Relaxed crystal structures

GdFeB4 (Cmmm), relaxed in r2SCAN:
{"group": "Cmmm", "cell": {"a": 7.288, "b": 9.348, "c": 3.44}, "sites": [["Gd", "4i", 0, 0.3007, 0], ["Fe", "4g", 0.1679, 0, 0], ["B", "4h", 0.3679, 0, 0.5], ["B", "8q", 0.2224, 0.1542, 0.5], ["B", "4j", 0, 0.0906, 0.5]]}

GdMgIr4 (F-43m), relaxed in r2SCAN:
{"group": "F-43m", "cell": {"a": 7.453}, "sites": [["Gd", "4a", 0, 0, 0], ["Mg", "4c", 0.25, 0.25, 0.25], ["Ir", "16e", 0.6246, 0.6246, 0.6246]]}

GdIr4Zn (P-6m2), relaxed in r2SCAN:
{"group": "P-6m2", "cell": {"a": 5.292, "c": 4.216}, "sites": [["Gd", "1a", 0, 0, 0], ["Zn", "1c", "1/3", "2/3", 0], ["Ir", "1e", "2/3", "1/3", 0], ["Ir", "3k", 0.4989, 0.5011, 0.5]]}

GdRh4B (P6/mmm), relaxed in r2SCAN:
{"group": "P6/mmm", "cell": {"a": 5.323, "c": 7.385}, "sites": [["Gd", "1a", 0, 0, 0], ["Gd", "1b", 0, 0, 0.5], ["Rh", "2c", "1/3", "2/3", 0], ["B", "2d", "1/3", "2/3", 0.5], ["Rh", "6i", 0.5, 0, 0.2964]]}

LaRh4B (P6/mmm), no spin, relaxed in r2SCAN:
{"group": "P6/mmm", "cell": {"a": 5.412, "c": 7.389}, "sites": [["La", "1a", 0, 0, 0], ["La", "1b", 0, 0, 0.5], ["Rh", "2c", "1/3", "2/3", 0], ["B", "2d", "1/3", "2/3", 0.5], ["Rh", "6i", 0.5, 0, 0.2972]]}

GdIr4Zn (Cmmm), relaxed in r2SCAN:
{"group": "Cmmm", "cell": {"a": 5.342, "b": 8.874, "c": 4.304}, "sites": [["Gd", "2a", 0, 0, 0], ["Zn", "2c", 0.5, 0, 0.5], ["Ir", "4i", 0, 0.3472, 0], ["Ir", "4f", 0.25, 0.25, 0.5]]}
